Relaxed structures from a DFT study of the aqueous equilibrium [WO2(C6H4O2)(OH)(H2O)]⁻ ⇌ [WO3(C6H4O2)(H2O)]²⁻ + H⁺; ligand, in any protonation state: catecholate

They can include metastable forms and fragments. Learned potentials proposed many of the starting structures.

A dissolved species (6 C, 4 H, 5 O and 1 W atoms, charge -2, singlet), relaxed in B3LYP-D4 in a continuum of water:
16
pbc="F F F"
W 0.245 2.04 -2.065
O 0.927 1.493 -0.149
C 0.463 0.362 0.403
C 0.744 -0.088 1.695
C 0.188 -1.303 2.132
C -0.63 -2.056 1.284
C -0.91 -1.61 -0.02
C -0.365 -0.4 -0.454
O -0.544 0.142 -1.67
H 1.387 0.507 2.349
H 0.401 -1.658 3.144
H -1.057 -3 1.633
H -1.546 -2.192 -0.692
O 1.756 2.983 -2.162
O -0.013 1.603 -3.776
O -1.047 3.177 -1.654

A dissolved species (6 C, 6 H, 6 O and 1 W atoms, charge -2, singlet), relaxed in B3LYP-D4 in a continuum of water:
19
pbc="F F F"
W -0.921 -2.376 -0.769
O -1.535 -0.398 -0.333
C -0.594 0.551 -0.232
C -0.84 1.902 0.024
C 0.24 2.798 0.111
C 1.552 2.342 -0.051
C 1.807 0.982 -0.304
C 0.737 0.088 -0.398
O 0.851 -1.226 -0.631
H -1.87 2.248 0.152
H 0.049 3.856 0.308
H 2.389 3.043 0.019
H 2.829 0.615 -0.43
O 0.115 -3.809 -0.511
O -2.522 -2.897 -0.171
O -1.123 -2.307 -2.529
O -0.518 -2.143 1.758
H -1.048 -1.401 2.091
H 0.402 -1.866 1.9

A dissolved species (6 C, 4 H, 5 O and 1 W atoms, charge -2, singlet), relaxed in B3LYP-D4 in a continuum of water:
16
pbc="F F F"
W 1.211 1.892 -1.86
O -0.328 0.418 -1.683
C -0.469 -0.207 -0.513
C -1.402 -1.207 -0.22
C -1.423 -1.771 1.067
C -0.525 -1.341 2.05
C 0.415 -0.335 1.762
C 0.438 0.223 0.485
O 1.289 1.19 0.08
H -2.1 -1.54 -0.993
H -2.15 -2.555 1.298
H -0.55 -1.787 3.048
H 1.123 0.01 2.52
O 1.912 1.01 -3.232
O 0.009 3.051 -2.469
O 2.55 2.951 -1.341

A dissolved species (6 C, 6 H, 6 O and 1 W atoms, charge -2, singlet), relaxed in B3LYP-D4 in a continuum of water:
19
pbc="F F F"
W 2.279 -0.825 -0.945
O 1.108 -0.877 0.816
C 0.076 -0.029 0.918
C -0.775 0.072 2.022
C -1.833 0.998 1.996
C -2.036 1.81 0.876
C -1.185 1.711 -0.239
C -0.129 0.796 -0.217
O 0.743 0.601 -1.217
H -0.61 -0.57 2.891
H -2.498 1.08 2.86
H -2.862 2.527 0.862
H -1.337 2.339 -1.121
O 3.552 0.25 -0.341
O 2.489 -0.776 -2.72
O 2.842 -2.462 -0.503
O 0.183 -2.203 -1.604
H -0.444 -1.606 -2.041
H 0.435 -2.838 -2.293

A dissolved species (6 C, 4 H, 5 O and 1 W atoms, charge -2, singlet), relaxed in B3LYP-D4 in a continuum of water:
16
pbc="F F F"
W 1.106 2.273 1.453
O 0.845 0.226 1.522
C 0.213 -0.41 0.513
C -0.04 -1.78 0.468
C -0.708 -2.314 -0.649
C -1.108 -1.48 -1.698
C -0.852 -0.098 -1.654
C -0.191 0.439 -0.545
O 0.127 1.723 -0.364
H 0.278 -2.419 1.296
H -0.912 -3.387 -0.693
H -1.625 -1.903 -2.564
H -1.163 0.559 -2.47
O 1.98 2.034 2.99
O 2.282 3.19 0.486
O -0.231 3.348 1.908

A dissolved species (6 C, 6 H, 6 O and 1 W atoms, charge -2, singlet), relaxed in B3LYP-D4 in a continuum of water:
19
pbc="F F F"
W -2.434 0.24 -0.802
O -0.902 -1.184 -0.502
C 0.352 -0.743 -0.335
C 1.473 -1.557 -0.152
C 2.737 -0.964 0.019
C 2.873 0.427 0.012
C 1.748 1.252 -0.165
C 0.49 0.669 -0.341
O -0.655 1.343 -0.513
H 1.356 -2.644 -0.146
H 3.616 -1.6 0.158
H 3.858 0.882 0.147
H 1.843 2.341 -0.169
O -3.306 1.736 -0.36
O -3.581 -1.059 -0.364
O -2.446 0.242 -2.574
O -2.035 0.204 1.777
H -2.507 -0.558 2.149
H -2.481 0.975 2.161

A dissolved species with 12 outer waters (6 C, 28 H, 17 O and 1 W atoms, charge -2, singlet), relaxed in B3LYP-D4 in a continuum of water:
52
pbc="F F F"
W 1.276 -0.816 -0.602
O -0.532 -1.731 0.001
C -0.574 -2.354 1.187
C -1.699 -2.943 1.767
C -1.574 -3.54 3.032
C -0.348 -3.543 3.705
C 0.786 -2.948 3.125
C 0.662 -2.361 1.866
O 1.658 -1.737 1.196
H -2.654 -2.933 1.237
H -2.449 -4.005 3.493
H -0.265 -4.008 4.69
H 1.749 -2.941 3.64
O 1.536 -1.833 -2.021
O 0.248 0.573 -1.101
O 2.833 -0.004 -0.328
O -1.632 0.581 -3.007
H -1.772 1.543 -3.156
H -0.955 0.567 -2.281
O 0.382 -0.815 -4.373
H -0.396 -0.324 -4.023
H 0.775 -1.234 -3.575
O -2.865 -1.309 -1.336
H -2.608 -0.635 -2.002
H -2.014 -1.518 -0.876
O 2.192 1.25 -4.696
H 2.249 1.44 -5.644
H 1.541 0.51 -4.627
O 2.446 1.798 1.795
H 1.687 1.373 2.26
H 2.65 1.186 1.052
O 0.182 0.737 3.016
H -0.443 0.976 2.281
H 0.182 -0.233 3.042
O -1.368 1.54 0.94
H -2.231 1.068 0.885
H -0.838 1.204 0.181
O 4.027 -1.421 2.55
H 3.79 -1.618 3.468
H 3.179 -1.523 2.056
O -3.775 0.153 0.771
H -3.543 -0.386 -0.031
H -4.503 0.726 0.489
O 0.789 3.126 -1.83
H 0.977 3.556 -0.964
H 0.665 2.175 -1.592
O 1.361 4.062 0.728
H 2.039 4.752 0.782
H 1.784 3.255 1.124
O -1.598 3.384 -3.134
H -0.752 3.394 -2.615
H -2.258 3.779 -2.544

A dissolved species with 12 outer waters (6 C, 28 H, 17 O and 1 W atoms, charge -2, singlet), relaxed in B3LYP-D4 in a continuum of water:
52
pbc="F F F"
W 0.357 0.859 0.884
O -1.101 -0.589 1.231
C -1.632 -0.691 2.464
C -2.676 -1.537 2.835
C -3.111 -1.523 4.171
C -2.505 -0.682 5.111
C -1.45 0.167 4.737
C -1.022 0.16 3.409
O -0.03 0.915 2.902
H -3.141 -2.19 2.093
H -3.932 -2.178 4.475
H -2.853 -0.682 6.147
H -0.969 0.828 5.462
O 0.836 -0.185 -0.485
O -0.601 2.177 0.198
O 1.949 1.575 1.319
O -3.397 1.962 0.849
H -2.439 2.088 0.7
H -3.657 1.346 0.131
O 3.242 -2.08 -5.604
H 3.022 -2.252 -4.654
H 3.567 -2.929 -5.938
O 2.614 -2.521 -2.97
H 1.65 -2.351 -2.854
H 3.033 -1.827 -2.412
O -0.547 0.319 -4.177
H -1.003 0.906 -3.518
H -1.197 0.184 -4.883
O 3.345 2.537 -0.926
H 2.838 2.332 -0.11
H 3.488 1.648 -1.303
O -3.84 0.224 -1.338
H -3.35 -0.632 -1.197
H -4.66 -0.001 -1.801
O -1.811 1.855 -2.317
H -2.582 1.307 -2.044
H -1.315 1.994 -1.481
O -2.314 -1.931 -0.811
H -1.868 -1.5 -0.04
H -1.603 -1.973 -1.489
O 4.139 -0.111 1.342
H 4.92 0.441 1.499
H 3.374 0.511 1.4
O 3.395 -0.354 -1.376
H 3.854 -0.402 -0.509
H 2.446 -0.279 -1.105
O -0.041 -1.778 -2.459
H -0.249 -1.113 -3.159
H 0.289 -1.217 -1.71
O 2.667 3.088 3.461
H 3.474 3.541 3.176
H 2.4 2.545 2.678

A dissolved species with 12 outer waters (6 C, 30 H, 18 O and 1 W atoms, charge -2, singlet), relaxed in B3LYP-D4 in a continuum of water:
55
pbc="F F F"
W -0.606 0.034 -0.568
O -0.905 1.638 0.817
C 0.143 2.457 1.062
C 0.091 3.571 1.901
C 1.249 4.343 2.086
C 2.442 3.997 1.442
C 2.498 2.872 0.604
C 1.346 2.106 0.414
O 1.287 0.993 -0.347
H -0.846 3.827 2.401
H 1.214 5.219 2.739
H 3.34 4.602 1.592
H 3.424 2.587 0.1
O 0.247 -1.369 -1.274
O -2.162 -0.638 0.005
O -1.083 0.969 -1.99
O 0.201 -0.951 1.473
H -0.15 -0.508 2.271
H 1.181 -0.944 1.534
O 2.936 0.65 -2.527
H 3.061 -0.316 -2.398
H 2.398 0.891 -1.737
O -3.084 3.147 0.112
H -2.294 2.609 0.367
H -2.85 3.529 -0.747
O -4.519 0.74 -0.271
H -3.712 0.18 -0.185
H -4.157 1.647 -0.174
O 0.656 0.708 -4.125
H 1.514 0.711 -3.638
H -0.011 0.843 -3.412
O 0.335 -1.969 -4.71
H 0.547 -2.074 -5.648
H 0.455 -1.003 -4.533
O -0.326 -3.853 -0.23
H -1.099 -3.649 0.348
H -0.076 -2.974 -0.603
O -1.482 0.519 3.216
H -1.114 1.119 3.881
H -1.422 1.005 2.356
O -2.561 -3.022 1.222
H -2.474 -2.146 0.768
H -2.409 -2.801 2.168
O 2.921 -0.807 0.915
H 3.578 -0.357 1.466
H 2.493 -0.096 0.382
O -1.124 -5.385 -2.352
H -0.688 -6.241 -2.233
H -0.834 -4.845 -1.573
O 2.831 -2.065 -1.699
H 3.171 -1.85 -0.81
H 1.863 -1.874 -1.602
O -2.159 -2.109 3.85
H -1.917 -1.178 3.647
H -1.36 -2.489 4.246

A dissolved species with 12 outer waters (6 C, 30 H, 18 O and 1 W atoms, charge -2, singlet), relaxed in B3LYP-D4 in a continuum of water:
55
pbc="F F F"
W -0.239 -0.54 -0.615
O -0.841 1.48 -0.554
C 0.07 2.41 -0.22
C -0.19 3.775 -0.079
C 0.859 4.638 0.278
C 2.148 4.14 0.493
C 2.412 2.766 0.358
C 1.372 1.905 0.001
O 1.493 0.576 -0.155
H -1.201 4.155 -0.249
H 0.661 5.708 0.387
H 2.958 4.819 0.771
H 3.413 2.362 0.528
O 0.679 -1.987 -0.094
O -1.958 -1.021 -0.476
O 0.004 -0.548 -2.386
O -0.512 -0.214 1.685
H -1.282 0.35 1.946
H 0.276 0.062 2.216
O 3.674 -0.198 -1.58
H 2.899 0.1 -1.041
H 3.266 -0.752 -2.284
O 2.216 -1.691 -3.434
H 1.369 -1.286 -3.108
H 2.301 -1.389 -4.35
O -2.859 -2.806 1.355
H -2.007 -3.266 1.533
H -2.595 -2.108 0.703
O 2.697 -1.963 1.775
H 2.005 -1.986 1.07
H 3.548 -1.847 1.291
O -1.905 0.739 -3.877
H -1.189 0.293 -3.358
H -1.741 1.686 -3.755
O -0.297 -3.906 1.565
H 0.086 -3.214 0.967
H 0.129 -3.751 2.421
O -2.789 1.166 2.288
H -3.124 1.492 1.415
H -2.669 1.964 2.823
O -3.938 -0.071 -2.07
H -3.284 -0.506 -1.467
H -3.359 0.264 -2.789
O 1.802 0.248 3.055
H 1.72 0.033 3.996
H 2.215 -0.557 2.64
O 5.015 -1.636 0.271
H 4.578 -1.104 -0.448
H 5.656 -1.033 0.676
O -3.44 2.06 -0.24
H -3.843 1.389 -0.832
H -2.471 1.935 -0.412
O -4.598 -4.479 0.072
H -3.968 -3.882 0.552
H -5.225 -4.771 0.75
